Relaxed structures: Fm-3m Th(111) on Fm-3m TaN(100)

7 cells of Th(111) on 8 of TaN(100), with [1-21] along [011]; the film is strained by +0.9% and −0.1% in the plane and +0.7% along its normal. The learned potential PET-MAD placed the film on the substrate, for up to three pairs of terminations. DFT then relaxed up to 6 Å on each side of the interface, with the rest of the substrate held and the rest of the film rigid, and the same atoms of each slab alone.

The interface (N48Ta48Th28), relaxed in r2SCAN+rVV10:
124
Lattice="-6.2063 0 0 -3.1032 -12.4126 0 0 0 35.84" pbc="T T F"
N -6.484 -9.41 6.711
N -3.381 -9.41 6.711
N -6.484 -6.307 6.711
N -3.381 -6.307 6.711
N -6.484 -3.204 6.711
N -3.381 -3.204 6.711
N -3.381 -0.101 6.711
N -0.277 -0.101 6.711
Ta -8.037 -10.965 7.072
Ta -4.934 -10.965 7.072
Ta -8.037 -7.862 7.072
Ta -4.934 -7.862 7.072
Ta -4.934 -4.759 7.072
Ta -1.831 -4.759 7.072
Ta -4.934 -1.655 7.072
Ta -1.831 -1.655 7.072
Ta -6.444 -9.388 8.997
Ta -3.341 -9.388 8.997
Ta -6.444 -6.285 8.997
Ta -3.341 -6.285 8.997
Ta -6.444 -3.182 8.997
Ta -3.341 -3.182 8.997
Ta -3.341 -0.079 8.997
Ta -0.238 -0.079 8.997
N -7.995 -10.936 9.248
N -4.892 -10.936 9.248
N -7.995 -7.833 9.248
N -4.892 -7.833 9.248
N -4.892 -4.73 9.248
N -1.789 -4.73 9.248
N -4.892 -1.627 9.248
N -1.789 -1.627 9.248
N -6.507 -9.402 11.252
N -3.404 -9.402 11.252
N -6.507 -6.299 11.252
N -3.404 -6.299 11.252
N -6.507 -3.196 11.252
N -3.404 -3.196 11.252
N -3.404 -0.093 11.252
N -0.301 -0.093 11.252
Ta -8.05 -10.951 11.463
Ta -4.947 -10.951 11.463
Ta -8.05 -7.848 11.463
Ta -4.947 -7.848 11.463
Ta -4.947 -4.744 11.463
Ta -1.844 -4.744 11.463
Ta -4.947 -1.641 11.463
Ta -1.844 -1.641 11.463
Ta -6.3 -9.395 13.447
Ta -3.459 -9.35 13.483
Ta -3.345 -6.381 13.458
Ta -6.603 -6.18 13.473
Ta -6.601 -3.299 13.467
Ta -3.408 -3.071 13.461
Ta -3.473 -0.127 13.483
Ta -0.118 -0.024 13.46
N -4.911 -11.06 13.692
N -7.983 -10.801 13.675
N -7.975 -7.918 13.692
N -4.991 -7.719 13.724
N -4.899 -4.741 13.672
N -2.004 -4.717 13.71
N -5.042 -1.716 13.701
N -1.777 -1.56 13.673
N -3.284 -12.403 15.675
N -6.363 -9.403 15.665
N -3.449 -9.397 15.716
N -3.328 -6.374 15.68
N -6.554 -6.203 15.719
N -6.569 -3.305 15.703
N -3.394 -3.039 15.698
N -3.483 -0.141 15.717
Ta -4.958 -11.055 15.927
Ta -7.979 -10.818 15.911
Ta -7.972 -7.942 15.931
Ta -4.869 -4.725 15.9
Ta -2.015 -4.704 15.927
Ta -5.09 -1.692 15.925
Ta -1.758 -1.567 15.89
Ta -4.977 -7.765 15.95
Ta -6.46 -9.378 17.928
Ta -3.372 -9.332 17.934
Ta -6.489 -6.38 17.928
Ta -3.57 -6.239 17.933
Ta -3.474 -3.284 17.945
Ta -6.469 -3.084 17.947
Ta -0.397 -0.114 17.943
Ta -3.278 -0.035 17.942
N -8.068 -10.958 18.092
N -1.847 -4.806 18.064
N -1.939 -1.734 18.098
N -4.9 -1.527 18.07
N -4.903 -10.864 18.15
N -4.943 -7.876 18.233
N -8.098 -7.784 18.206
N -5.102 -4.725 18.15
Th -1.963 -5.78 20.606
Th -1.904 -2.192 20.629
Th -5 -0.923 20.584
Th -4.923 -11.147 20.664
Th -8.087 -9.668 20.72
Th -4.94 -7.806 20.709
Th -5.03 -4.416 20.679
Th -6.951 -11.329 23.597
Th -3.868 -9.548 23.643
Th -6.978 -7.755 23.599
Th -3.88 -5.995 23.626
Th -6.975 -4.214 23.602
Th -3.855 -2.459 23.604
Th -0.753 -0.667 23.599
Th -2.858 -11.336 26.481
Th -5.962 -9.563 26.481
Th -2.858 -7.79 26.481
Th -5.962 -6.017 26.481
Th -2.858 -4.243 26.481
Th -5.962 -2.47 26.481
Th -2.859 -0.697 26.481
Th -4.901 -11.306 29.22
Th -8.004 -9.533 29.22
Th -4.901 -7.76 29.22
Th -1.798 -5.986 29.22
Th -4.901 -4.213 29.22
Th -1.798 -2.44 29.22
Th -4.901 -0.667 29.22

The strained slab of Fm-3m Th(111) alone (Th28), relaxed in r2SCAN+rVV10:
28
Lattice="-6.2063 0 0 -3.1032 -12.4126 0 0 0 21.6" pbc="T T F"
Th -4.574 -11.235 6.587
Th -7.676 -9.46 6.587
Th -4.575 -7.688 6.588
Th -7.676 -5.916 6.587
Th -4.575 -4.141 6.588
Th -1.471 -2.37 6.585
Th -4.572 -0.594 6.588
Th -6.64 -11.222 9.44
Th -3.536 -9.45 9.439
Th -6.639 -7.676 9.442
Th -3.536 -5.903 9.44
Th -6.64 -4.131 9.44
Th -3.537 -2.356 9.441
Th -0.434 -0.585 9.438
Th -8.711 -11.247 12.271
Th -5.607 -9.474 12.271
Th -2.504 -7.7 12.271
Th -5.607 -5.927 12.271
Th -2.504 -4.154 12.271
Th -5.607 -2.381 12.271
Th -2.504 -0.607 12.271
Th -4.547 -11.217 15.01
Th -7.65 -9.443 15.01
Th -4.547 -7.67 15.01
Th -7.65 -5.897 15.01
Th -4.547 -4.124 15.01
Th -1.444 -2.351 15.01
Th -4.547 -0.577 15.01
